Relaxed point defects in Mg4Zn3O7 (P63)

Each is one defect in a periodic cell, named by the atoms that it adds and removes. Nearby atoms may have rearranged, and its site needn't be the most stable one. Unless it was free, the lattice is the bulk crystal's, which may come from another functional.

One interstitial H atom (HMg24O42Zn18, charge +1), loosely relaxed in r2SCAN:
85
Lattice="8.6168 0 -5.1414 -4.3084 7.4624 -5.1414 4.3084 7.4624 5.1414" pbc="T T T"
O 5.5 6.062 -8.266
O 2.483 7.118 -8.277
O 4.933 9.222 -8.293
Mg 6.172 7.813 -7.688
Mg 3.092 8.891 -7.696
Mg 3.669 5.685 -7.649
O 7.425 1.408 -5.731
O 6.806 4.636 -5.726
O 3.694 5.717 -5.657
O 0.617 6.752 -5.713
O -2.49 7.799 -5.73
O 6.154 7.831 -5.718
O 3.121 8.893 -5.726
O 7.986 13.165 -5.722
O 5.516 11.023 -5.62
Zn 6.211 2.853 -5.156
Mg 5.574 6.041 -5.152
Zn -0.639 8.158 -5.154
Zn 3.075 3.931 -5.102
Mg 2.434 7.154 -5.14
Zn 8.008 8.192 -5.113
Mg 4.944 9.233 -5.07
Zn 1.875 10.309 -5.144
Zn 7.385 11.398 -5.072
Mg 4.29 12.458 -5.096
O 6.206 2.845 -3.168
O -0.012 4.991 -3.175
O 8.626 4.979 -3.169
O 5.556 6.077 -3.185
O 2.454 7.182 -3.174
O -0.632 8.192 -3.167
O 1.811 10.327 -3.157
O 8.016 8.203 -3.122
O 4.924 9.226 -3.104
O 7.393 11.377 -3.09
O 4.293 12.431 -3.129
O 3.096 3.918 -3.016
Mg 4.377 2.418 -2.702
Mg 3.705 5.789 -2.679
Zn 1.143 3.527 -2.623
Zn -1.872 4.632 -2.572
Zn 6.75 4.645 -2.567
Zn 0.616 6.776 -2.577
Zn 9.248 6.767 -2.566
Mg 0.005 9.922 -2.567
Zn 4.94 14.206 -2.552
Mg 6.187 7.821 -2.55
Mg 3.063 8.946 -2.548
Mg 8.62 9.963 -2.516
Zn 5.538 11.015 -2.525
Zn 2.431 12.102 -2.542
Zn 9.645 3.507 -2.4
Zn 3.17 3.933 -0.755
O 4.359 2.441 -0.693
O 3.707 5.765 -0.674
O 6.773 4.638 -0.578
O 9.245 6.738 -0.574
O 0.617 6.764 -0.586
O 6.136 7.806 -0.58
O 3.083 8.903 -0.577
O -0.02 9.981 -0.607
O 2.447 12.098 -0.555
O 1.278 3.568 -0.548
O 8.624 9.962 -0.522
O 5.543 11.027 -0.52
Mg 0.646 1.785 0.013
Mg 0.022 4.994 -0.005
Mg 5.533 6.031 0.006
Mg 2.445 7.138 -0.013
Mg 11.067 7.123 0.029
Zn 7.989 8.143 -0.008
Mg 4.934 9.242 0.002
Zn 1.834 10.313 0.029
Mg 4.294 12.452 -0.016
Mg 1.21 13.491 0.037
H 2.586 3.841 1.209
O 5.488 6.039 1.978
O 2.477 7.12 1.961
O 7.991 8.136 1.978
O 4.924 9.202 1.984
O 1.834 10.301 2.019
O 2.986 3.899 2.086
Mg 3.666 5.725 2.603
Mg 6.165 7.789 2.579
Mg 3.073 8.894 2.576

One interstitial H atom (HMg24O42Zn18, charge -1), loosely relaxed in r2SCAN:
85
Lattice="8.6168 0 -5.1414 -4.3084 7.4624 -5.1414 4.3084 7.4624 5.1414" pbc="T T T"
O 5.452 6.051 -8.281
O 2.481 7.148 -8.336
O 4.928 9.226 -8.346
Mg 3.606 5.668 -7.703
Mg 6.142 7.799 -7.737
Mg 3.091 8.906 -7.74
O 7.415 1.408 -5.771
O 6.769 4.625 -5.759
O 6.156 7.801 -5.779
O 3.109 8.873 -5.778
O 5.524 11.009 -5.774
O 3.692 5.744 -5.733
O 0.629 6.737 -5.725
O -2.492 7.804 -5.739
O 7.955 13.161 -5.734
Zn 6.177 2.833 -5.189
Mg 5.544 6.035 -5.172
Zn -0.628 8.147 -5.155
Zn 7.998 8.169 -5.164
Mg 4.953 9.233 -5.173
Zn 1.854 10.286 -5.176
Zn 3.147 3.946 -5.116
Mg 2.451 7.145 -5.114
Zn 7.353 11.371 -5.115
O 4.357 12.581 -3.317
O 6.158 2.827 -3.194
O 0.003 4.987 -3.178
O 8.617 4.971 -3.227
O 5.536 6.027 -3.198
O -0.648 8.158 -3.167
O 8.012 8.17 -3.176
O 4.978 9.113 -3.24
O 1.741 10.253 -3.236
O 3.119 3.947 -3.12
O 2.496 7.176 -3.136
O 7.301 11.351 -3.126
Mg 4.317 2.5 -2.61
Zn 1.25 3.544 -2.618
Zn 9.851 3.547 -2.612
Zn -1.873 4.636 -2.627
Zn 6.764 4.609 -2.61
Mg 3.697 5.725 -2.565
Zn 0.642 6.778 -2.586
Zn 9.262 6.753 -2.629
Mg 6.192 7.769 -2.578
Mg -0.04 9.931 -2.595
Mg 8.58 9.956 -2.599
Zn 4.935 14.261 -2.585
Mg 3.121 9.013 -2.528
Zn 5.378 10.985 -2.517
Zn 2.571 11.973 -2.521
H 3.729 10.758 -1.891
O 9.228 6.776 -0.653
O 4.3 2.458 -0.648
O 1.23 3.558 -0.613
O 6.778 4.61 -0.633
O 3.72 5.693 -0.589
O 0.622 6.737 -0.589
O 6.128 7.777 -0.596
O 8.632 9.945 -0.622
O -0.008 9.96 -0.614
O 3.079 8.819 -0.518
O 5.638 11.023 -0.455
O 2.4 12.152 -0.459
Mg -0.007 4.967 -0.064
Mg 8.625 4.996 -0.096
Mg 0.632 1.792 -0.038
Zn 3.092 3.899 -0.041
Mg 5.562 5.989 0.037
Mg 2.454 7.073 0.006
Mg 11.042 7.127 -0.024
Zn 7.98 8.165 -0.019
Mg 4.942 9.249 -0.008
Zn 1.877 10.312 -0.02
Mg 4.302 12.406 -0.036
Mg 1.163 13.517 0.028
O 3.076 3.901 1.952
O 5.572 5.977 2.013
O 2.512 7.085 1.977
O 7.985 8.213 1.968
O 4.94 9.198 1.981
O 1.819 10.293 1.992
Mg 3.078 8.89 2.531
Mg 3.711 5.643 2.576
Mg 6.176 7.768 2.568

One interstitial H atom (HMg48O84Zn36, atomic moments summing to 0.7 μB), relaxed in r2SCAN:
169
Lattice="8.6168 0 -10.2827 -4.3084 7.4624 -10.2827 4.3084 7.4624 10.2827" pbc="T T T"
O 3.688 5.708 -16.017
O 6.13 7.799 -16.009
O 3.103 8.877 -16.017
Mg 5.532 6.019 -15.417
Mg 2.451 7.121 -15.425
Mg 4.946 9.249 -15.423
O 2.484 7.123 -13.452
O 4.938 9.219 -13.452
O 5.513 6.05 -13.442
Zn 6.757 4.626 -12.854
Zn 0.627 6.752 -12.873
Mg 6.171 7.805 -12.851
Mg 3.091 8.904 -12.868
Zn 5.543 11.005 -12.855
Mg 3.672 5.68 -12.846
O 7.415 1.412 -10.87
O 6.769 4.627 -10.863
O 3.684 5.713 -10.871
O 0.616 6.711 -10.893
O -2.445 7.812 -10.858
O 6.142 7.8 -10.875
O 3.14 8.876 -10.903
O 5.54 11.023 -10.865
O 8.006 13.178 -10.869
Zn 6.168 2.837 -10.282
Zn 3.076 3.923 -10.282
Mg 8.607 4.981 -10.293
Mg 5.531 6.024 -10.28
Mg 2.443 7.129 -10.283
Zn -0.582 8.184 -10.281
Zn 7.993 8.166 -10.281
Mg 4.962 9.25 -10.28
Zn 1.838 10.263 -10.286
Zn 7.392 11.387 -10.284
H 1.122 8.679 -9.563
O 9.232 1.757 -8.302
O 6.148 2.839 -8.291
O 3.085 3.906 -8.291
O -0.001 4.979 -8.319
O 8.617 4.978 -8.317
O -3.106 6.046 -8.303
O 5.519 6.051 -8.304
O 2.489 7.115 -8.292
O -0.647 8.179 -8.259
O 7.998 8.182 -8.291
O 4.927 9.215 -8.304
O 1.85 10.334 -8.26
O 7.394 11.368 -8.294
O 4.314 12.442 -8.318
O 6.791 14.587 -8.303
Mg 7.387 1.443 -7.71
Mg 4.308 2.488 -7.721
Zn 1.229 3.542 -7.716
Zn 6.76 4.628 -7.714
Mg 3.681 5.674 -7.706
Zn 0.625 6.759 -7.71
Zn 9.243 6.761 -7.712
Mg -2.471 7.8 -7.699
Mg 6.17 7.805 -7.705
Mg 3.082 8.907 -7.704
Mg -0.004 9.956 -7.708
Mg 8.617 9.95 -7.72
Zn 5.541 11.003 -7.714
Zn 2.459 12.118 -7.707
Mg 7.98 13.138 -7.709
O 4.307 2.49 -5.742
O 1.218 3.556 -5.727
O 9.841 3.559 -5.724
O -1.842 4.627 -5.722
O 6.778 4.629 -5.724
O 3.693 5.714 -5.732
O 0.619 6.744 -5.721
O 9.236 6.746 -5.72
O 6.136 7.802 -5.729
O 3.102 8.878 -5.73
O -0.002 9.953 -5.736
O 8.619 9.95 -5.742
O 5.533 11.015 -5.725
O 2.468 12.097 -5.717
O 4.93 14.205 -5.724
Zn 3.069 3.928 -5.15
Mg -0.002 4.976 -5.151
Mg 4.312 12.435 -5.154
Zn 3.683 0.7 -5.147
Zn 6.169 2.842 -5.147
Mg 8.618 4.978 -5.149
Mg 5.538 6.022 -5.134
Mg 2.448 7.122 -5.139
Zn -0.629 8.165 -5.143
Zn 7.991 8.167 -5.14
Mg 4.943 9.246 -5.135
Zn 1.859 10.304 -5.143
Zn 10.477 10.301 -5.139
Zn -1.232 11.389 -5.137
Zn 7.385 11.384 -5.14
O 3.694 0.717 -3.161
O 0.626 1.751 -3.156
O 6.153 2.836 -3.161
O 3.074 3.923 -3.167
O -0.004 4.979 -3.175
O 8.614 4.975 -3.171
O 5.518 6.046 -3.157
O 2.48 7.128 -3.164
O 11.099 7.124 -3.158
O -0.618 8.182 -3.152
O 4.93 9.211 -3.16
O 1.842 10.301 -3.152
O 7.396 11.37 -3.151
O 4.309 12.429 -3.181
O 1.212 13.519 -3.154
O 7.999 8.181 -3.15
O 10.461 10.297 -3.148
O -1.22 11.376 -3.148
Mg 1.873 0.346 -2.555
Mg 4.3 2.499 -2.628
Zn 1.229 3.545 -2.572
Zn 6.757 4.619 -2.567
Mg 3.671 5.686 -2.567
Zn 0.626 6.762 -2.573
Zn 9.244 6.76 -2.571
Mg 6.172 7.802 -2.564
Mg 3.081 8.906 -2.566
Mg 11.702 8.903 -2.563
Mg 8.618 9.95 -2.579
Mg 0.001 9.951 -2.583
Zn 5.543 11 -2.572
Zn 2.452 12.088 -2.572
Mg -0.63 13.146 -2.561
O 4.26 2.546 -0.666
O 1.207 3.562 -0.583
O 6.765 4.593 -0.571
O 3.686 5.727 -0.593
O 0.619 6.746 -0.581
O 9.233 6.738 -0.579
O 6.139 7.792 -0.589
O 3.101 8.879 -0.591
O 0.002 9.949 -0.605
O 8.617 9.948 -0.601
O 5.535 11.007 -0.582
O 2.464 12.086 -0.582
Mg 0.643 1.785 0.005
Zn 3.052 3.952 -0.005
Mg 8.612 4.967 -0.012
Mg 5.535 6.011 0.002
Mg 2.444 7.129 0.006
Mg 11.064 7.118 0.004
Zn 7.992 8.164 0.001
Mg 4.944 9.238 0.002
Zn 1.858 10.3 0.002
Mg 4.306 12.421 -0.013
Mg 1.239 13.492 0.004
O 3.086 3.912 1.987
O 5.512 6.058 1.977
O 2.481 7.127 1.982
O 7.998 8.182 1.992
O 4.927 9.216 1.977
O 1.841 10.299 1.992
Zn 1.232 3.543 2.569
Mg 3.674 5.684 2.578
Zn 9.245 6.763 2.569
Mg 6.167 7.81 2.575
Mg 3.083 8.906 2.579
Zn 2.449 12.088 2.57
O 6.135 7.804 4.549
O 3.691 5.714 4.554
O 3.104 8.876 4.555
Mg 2.448 7.122 5.148
Mg 4.945 9.247 5.15
Mg 5.536 6.028 5.153
